Relaxed surfaces of Y4AuGa12 (Im-3m)

Miller indices refer to the conventional cell with roughly a = 8.6 Å. A slab's termination, or an adsorbate's site, needn't be the most stable one. Unless it was free, the lattice is the bulk crystal's, which may come from another functional.

A (111) slab (5 Au, 60 Ga and 20 Y atoms), relaxed in r2SCAN with the first 31 atoms held:
85
Lattice="12.1988 0 0 6.0994 10.5645 0 0 0 26.782" pbc="T T F"
Y 0 0 11.385
Ga 3.05 0 11.385
Y 6.099 0 11.385
Ga 9.149 0 11.385
Ga 1.525 2.641 11.385
Ga 10.674 2.641 11.385
Y 3.05 5.282 11.385
Y 9.149 5.282 11.385
Ga 4.575 7.923 11.385
Ga 7.624 7.923 11.385
Ga 4.236 2.446 11.662
Ga 7.963 2.446 11.662
Ga 6.099 5.673 11.662
Au 12.199 7.043 12.63
Ga 1.864 1.076 13.599
Ga 10.335 1.076 13.599
Ga 6.099 8.413 13.599
Ga 4.575 0.88 13.875
Ga 7.624 0.88 13.875
Ga 3.05 3.522 13.875
Y 6.099 3.522 13.875
Ga 9.149 3.522 13.875
Y 12.199 3.522 13.875
Ga 4.575 6.163 13.875
Ga 7.624 6.163 13.875
Y 9.149 8.804 13.875
Y 15.249 8.804 13.875
Ga 10.335 5.967 14.152
Ga 14.063 5.967 14.152
Ga 12.199 9.195 14.152
Au 0 0 15.12
Au 0 0 8.348
Ga 6.099 1.588 8.44
Ga 4.425 4.488 8.44
Ga 7.774 4.488 8.44
Ga 10.558 4.497 8.699
Ga 13.84 4.497 8.699
Ga 9.173 6.895 8.699
Ga 15.224 6.895 8.699
Ga 10.814 9.737 8.699
Ga 13.583 9.737 8.699
Ga 12.199 2.466 8.754
Ga 8.235 9.331 8.754
Ga 16.162 9.331 8.754
Y 3.048 1.76 8.954
Y 9.151 1.76 8.954
Y 6.099 7.045 8.954
Y 12.199 7.043 9.173
Au 6.099 3.522 10.331
Ga 12.199 4.809 11.088
Ga 10.264 8.16 11.088
Ga 14.133 8.16 11.088
Ga 6.099 1.466 16.157
Ga 4.32 4.549 16.157
Ga 7.879 4.549 16.157
Y 12.199 7.043 16.233
Y 3.004 1.735 16.334
Y 9.194 1.735 16.334
Y 6.099 7.095 16.334
Ga 10.677 4.407 16.429
Ga 13.721 4.407 16.429
Ga 9.155 7.043 16.429
Ga 15.243 7.043 16.429
Ga 10.677 9.679 16.429
Ga 13.721 9.679 16.429
Ga 12.199 2.233 16.622
Ga 8.033 9.448 16.622
Ga 16.365 9.448 16.622
Au 6.099 3.522 17.849
Y 0 0 18.585
Y 6.099 0.098 18.796
Y 3.135 5.233 18.796
Y 9.064 5.233 18.796
Ga 12.199 5.167 18.817
Ga 10.574 7.981 18.817
Ga 13.824 7.981 18.817
Ga 10.843 2.716 19.02
Ga 13.554 2.716 19.02
Ga 7.774 8.032 19.02
Ga 16.624 8.032 19.02
Ga 9.13 10.38 19.02
Ga 15.268 10.38 19.02
Ga 4.011 2.316 19.319
Ga 8.188 2.316 19.319
Ga 6.099 5.933 19.319

A (110) slab (2 Au, 24 Ga and 8 Y atoms), relaxed in r2SCAN with the first 13 atoms held:
34
Lattice="7.4702 0 0 -2.4901 7.043 0 0 0 27.16" pbc="T T F"
Y 3.735 0 11.886
Ga 0.968 1.37 11.886
Y -1.245 3.522 11.886
Au 2.49 3.522 11.886
Ga 4.012 5.673 11.886
Ga 6.225 0.88 13.411
Ga -1.245 6.163 13.411
Ga 4.012 2.446 13.749
Ga 0.968 4.597 13.749
Ga 3.735 0 14.935
Y 1.245 1.761 14.935
Ga -1.245 3.522 14.935
Y 3.735 5.282 14.935
Ga 6.21 0.891 7.795
Ga -1.23 6.152 7.795
Ga 3.735 0 8.498
Ga -1.245 3.522 8.498
Y 1.275 1.803 9.027
Y 3.705 5.24 9.027
Ga 4.122 2.368 9.83
Ga 0.858 4.675 9.83
Ga 6.238 0.871 10.471
Ga -1.258 6.172 10.471
Ga 5.881 1.124 16.097
Ga -0.901 5.919 16.097
Ga 3.63 2.715 16.508
Ga 1.35 4.328 16.508
Au 0 0 17.69
Y 3.735 0 17.923
Y -1.245 3.522 17.923
Ga 1.412 1.996 18.263
Ga 3.569 5.047 18.263
Ga 3.675 2.684 19.246
Ga 1.305 4.359 19.246

A (100) slab (3 Au, 36 Ga and 12 Y atoms), relaxed in r2SCAN with the first 17 atoms held:
51
Lattice="8.6259 0 0 0 8.6259 0 0 0 26.5615" pbc="T T F"
Au 0 0 11.963
Ga 2.636 0 11.963
Ga 5.99 0 11.963
Ga 4.313 2.156 11.963
Ga 0 2.636 11.963
Ga 2.156 4.313 11.963
Ga 6.469 4.313 11.963
Ga 0 5.99 11.963
Ga 4.313 6.469 11.963
Ga 4.313 4.313 13.64
Ga 4.313 0 14.119
Y 2.156 2.156 14.119
Y 6.469 2.156 14.119
Ga 0 4.313 14.119
Y 2.156 6.469 14.119
Y 6.469 6.469 14.119
Ga 0 0 14.599
Ga 4.313 1.833 7.499
Ga 1.833 4.313 7.499
Ga 6.793 4.313 7.499
Ga 4.313 6.793 7.499
Ga 2.535 0 7.717
Ga 6.091 0 7.717
Ga 0 2.535 7.717
Ga 0 6.091 7.717
Au 4.313 4.313 7.893
Ga 0 0 8.91
Y 2.158 2.158 9.785
Y 6.468 2.158 9.785
Y 2.158 6.468 9.785
Y 6.468 6.468 9.785
Ga 4.313 0 9.89
Ga 0 4.313 9.89
Ga 4.313 4.313 10.386
Ga 4.313 1.698 16.229
Ga 1.698 4.313 16.229
Ga 6.928 4.313 16.229
Ga 4.313 6.928 16.229
Au 4.313 4.313 16.254
Ga 2.143 0 16.366
Ga 6.483 0 16.366
Ga 0 2.143 16.366
Ga 0 6.483 16.366
Ga 0 0 18.251
Ga 4.313 0 18.357
Y 2.256 2.256 18.353
Y 6.37 2.256 18.353
Ga 0 4.313 18.357
Y 2.256 6.37 18.353
Y 6.37 6.37 18.353
Ga 4.313 4.313 19.07

A (211) slab (3 Au, 36 Ga and 12 Y atoms), relaxed in r2SCAN with the first 17 atoms held:
51
Lattice="7.4702 0 0 0 12.1988 0 0 0 24.9841" pbc="T T F"
Y 3.735 0 11.172
Ga 3.735 3.05 11.172
Au 0 6.099 11.172
Y 3.735 6.099 11.172
Ga 3.735 9.149 11.172
Ga 6.225 1.525 12.052
Ga 6.225 10.674 12.052
Ga 5.949 4.236 12.247
Ga 5.949 7.963 12.247
Ga 0.968 0 12.541
Y 1.245 3.05 12.932
Y 1.245 9.149 12.932
Ga 1.522 6.099 13.323
Ga 4.012 1.864 13.617
Ga 4.012 10.335 13.617
Ga 3.735 4.575 13.813
Ga 3.735 7.624 13.813
Ga 1.361 3.143 7.663
Ga 1.361 9.056 7.663
Y 1.394 0 7.806
Y 0.974 6.099 7.99
Au 4.858 0 8.196
Ga 3.551 4.59 8.363
Ga 3.551 7.609 8.363
Ga 3.515 2.025 8.507
Ga 3.515 10.174 8.507
Ga 5.616 6.099 8.614
Y 6.217 3.118 9.42
Y 6.217 9.08 9.42
Ga 6.711 0 9.788
Ga 1.534 4.223 10.17
Ga 1.534 7.976 10.17
Ga 1.338 1.595 10.257
Ga 1.338 10.604 10.257
Y 6.238 0 14.624
Ga 6.209 3.022 14.61
Ga 6.209 9.177 14.61
Y 6.248 6.099 14.669
Au 2.524 0 14.772
Ga 0.927 1.867 15.844
Ga 1.217 4.593 15.819
Ga 1.217 7.606 15.819
Ga 0.927 10.332 15.844
Y 3.677 2.97 16.349
Ga 3.475 6.099 16.286
Y 3.677 9.228 16.349
Ga 6.262 4.291 17.03
Ga 6.262 7.908 17.03
Ga 4.116 0 17.124
Ga 6.189 1.686 17.123
Ga 6.189 10.513 17.123
